Relaxed structures from a DFT study of SiH3SiH2 adsorbed on Si-terminated IrSi(011) (axes b < a < c)

They can include metastable forms and reference structures, such as a clean host or a free molecule. Learned potentials proposed many of the starting structures, and made any amorphous part.

A slab (H5Ir48Si50), relaxed in rev-vdW-DF2 with the first 48 atoms held:
103
Lattice="13.176 0 0 -5.5698 11.9409 0 0 0 25" pbc="T T F"
Si 6.923 2.416 6
Si -0.296 2.818 6
Si 2.237 5.401 6
Si 8.194 5.803 6
Si -2.449 8.386 6
Si 3.507 8.788 6
Si 6.04 11.371 6
Si -1.179 11.774 6
Ir 0.398 0.6 6.788
Ir 4.62 2.107 6.788
Ir 8.888 3.585 6.788
Ir -0.066 5.092 6.788
Ir 4.201 6.571 6.788
Ir 8.423 8.078 6.788
Ir -0.485 9.556 6.788
Ir 3.737 11.063 6.788
Ir 6.696 0.194 7.05
Ir 10.963 1.672 7.05
Ir 2.009 3.179 7.05
Ir 6.277 4.657 7.05
Ir -2.677 6.164 7.05
Ir 1.59 7.643 7.05
Ir 5.812 9.15 7.05
Ir -3.096 10.628 7.05
Si 2.703 0.961 7.837
Si 8.66 1.364 7.837
Si 11.193 3.947 7.837
Si 3.973 4.349 7.837
Si 6.506 6.932 7.837
Si -0.713 7.334 7.837
Si 1.82 9.917 7.837
Si 7.777 10.319 7.837
Si 12.434 0.724 8.916
Si 5.215 1.126 8.916
Si 7.747 3.709 8.916
Si 0.528 4.111 8.916
Si 3.061 6.694 8.916
Si 9.018 7.096 8.916
Si -1.625 9.68 8.916
Si 4.331 10.082 8.916
Ir 10.131 0.415 9.704
Ir 1.222 1.894 9.704
Ir 5.444 3.401 9.704
Ir 9.712 4.879 9.704
Ir 0.758 6.386 9.704
Ir 5.025 7.864 9.704
Ir -3.929 9.371 9.704
Ir 0.339 10.849 9.704
Ir 7.524 1.5 9.913
Ir -1.373 2.978 9.918
Ir 2.847 4.497 9.924
Ir 7.105 5.966 9.906
Ir -1.852 7.471 9.904
Ir 6.646 10.462 9.916
Ir -2.259 11.937 9.918
Ir 2.419 8.944 9.953
Si 3.504 2.282 10.744
Si 9.508 2.652 10.743
Si -1.166 5.259 10.73
Si 7.323 8.239 10.742
Si 0.113 8.636 10.713
Si 2.628 11.239 10.741
Si -4.548 11.609 10.748
Si 4.786 5.65 10.812
Si 0.141 2.146 11.883
Si 6.147 2.502 11.864
Si 8.582 5.122 11.867
Si 1.517 5.489 11.871
Si 3.933 8.107 11.869
Si -3.217 8.481 11.879
Si -0.755 11.101 11.868
Si 5.275 11.464 11.883
Ir 6.861 0.308 12.604
Ir 10.996 1.863 12.594
Ir 2.189 3.294 12.61
Ir 6.26 4.858 12.558
Ir -2.531 6.253 12.569
Ir 5.973 9.238 12.589
Ir -3.054 10.809 12.602
Ir 1.667 7.794 12.721
Ir 4.205 1.335 12.779
Ir 8.373 2.885 12.802
Ir -0.47 4.338 12.789
Ir 8.015 7.315 12.808
Ir -0.963 8.849 12.801
Ir 3.324 10.31 12.785
Ir 7.512 11.846 12.814
Ir 3.691 5.871 13.27
Si 9.121 0.647 13.41
Si 1.885 1.067 13.437
Si 10.355 4.048 13.404
Si -0.304 6.608 13.372
Si 8.234 9.604 13.402
Si 0.973 10.061 13.417
Si 4.493 3.562 13.511
Si 5.735 7.037 13.457
Si 2.556 7.324 14.827
H 4.46 3.484 15.208
Si 3.491 4.82 15.427
H 3.399 8.316 15.563
H 1.688 6.685 15.89
H 2.296 4.107 15.959
H 4.313 5.35 16.561

A slab (H5Ir48Si50), relaxed in rev-vdW-DF2 with the first 48 atoms held:
103
Lattice="13.176 0 0 -5.5698 11.9409 0 0 0 25" pbc="T T F"
Si 6.923 2.416 6
Si -0.296 2.818 6
Si 2.237 5.401 6
Si 8.194 5.803 6
Si -2.449 8.386 6
Si 3.507 8.788 6
Si 6.04 11.371 6
Si -1.179 11.774 6
Ir 0.398 0.6 6.788
Ir 4.62 2.107 6.788
Ir 8.888 3.585 6.788
Ir -0.066 5.092 6.788
Ir 4.201 6.571 6.788
Ir 8.423 8.078 6.788
Ir -0.485 9.556 6.788
Ir 3.737 11.063 6.788
Ir 6.696 0.194 7.05
Ir 10.963 1.672 7.05
Ir 2.009 3.179 7.05
Ir 6.277 4.657 7.05
Ir -2.677 6.164 7.05
Ir 1.59 7.643 7.05
Ir 5.812 9.15 7.05
Ir -3.096 10.628 7.05
Si 2.703 0.961 7.837
Si 8.66 1.364 7.837
Si 11.193 3.947 7.837
Si 3.973 4.349 7.837
Si 6.506 6.932 7.837
Si -0.713 7.334 7.837
Si 1.82 9.917 7.837
Si 7.777 10.319 7.837
Si 12.434 0.724 8.916
Si 5.215 1.126 8.916
Si 7.747 3.709 8.916
Si 0.528 4.111 8.916
Si 3.061 6.694 8.916
Si 9.018 7.096 8.916
Si -1.625 9.68 8.916
Si 4.331 10.082 8.916
Ir 10.131 0.415 9.704
Ir 1.222 1.894 9.704
Ir 5.444 3.401 9.704
Ir 9.712 4.879 9.704
Ir 0.758 6.386 9.704
Ir 5.025 7.864 9.704
Ir -3.929 9.371 9.704
Ir 0.339 10.849 9.704
Ir 7.524 1.503 9.905
Ir 2.843 4.493 9.912
Ir 7.115 5.967 9.918
Ir -1.849 7.472 9.914
Ir 2.429 8.948 9.917
Ir 6.645 10.46 9.915
Ir -2.269 11.935 9.909
Ir -1.383 2.975 9.956
Si 3.523 2.268 10.74
Si 9.489 2.666 10.727
Si -1.176 5.271 10.747
Si 4.826 5.636 10.749
Si 7.32 8.245 10.748
Si 0.137 8.622 10.746
Si 2.634 11.23 10.728
Si -4.592 11.624 10.818
Si 0.136 2.146 11.873
Si 6.168 2.523 11.878
Si 8.628 5.152 11.879
Si 1.474 5.503 11.881
Si 3.939 8.118 11.878
Si -3.215 8.483 11.872
Si -0.78 11.102 11.87
Si 5.316 11.467 11.856
Ir 6.847 0.293 12.571
Ir 2.184 3.28 12.578
Ir 6.331 4.851 12.61
Ir -2.506 6.286 12.618
Ir 1.63 7.838 12.603
Ir 5.989 9.269 12.593
Ir -3.091 10.836 12.585
Ir 11.039 1.825 12.718
Ir 4.226 1.359 12.81
Ir 8.416 2.891 12.815
Ir -0.474 4.344 12.791
Ir 3.714 5.88 12.818
Ir 8.012 7.328 12.82
Ir -0.987 8.864 12.806
Ir 3.334 10.313 12.781
Ir 7.518 11.877 13.18
Si 9.067 0.643 13.371
Si 4.441 3.644 13.405
Si 10.36 4.092 13.428
Si -0.246 6.624 13.417
Si 5.687 7.046 13.434
Si 8.262 9.589 13.425
Si 0.991 10.028 13.407
Si 1.951 1.088 13.455
H 7.218 11.53 14.834
Si 11.649 0.988 14.856
H 10.597 0.151 15.552
H 0.432 3.312 15.723
Si -0.667 2.544 16.383
H 11.404 3.485 16.749
H -0.157 1.887 17.626
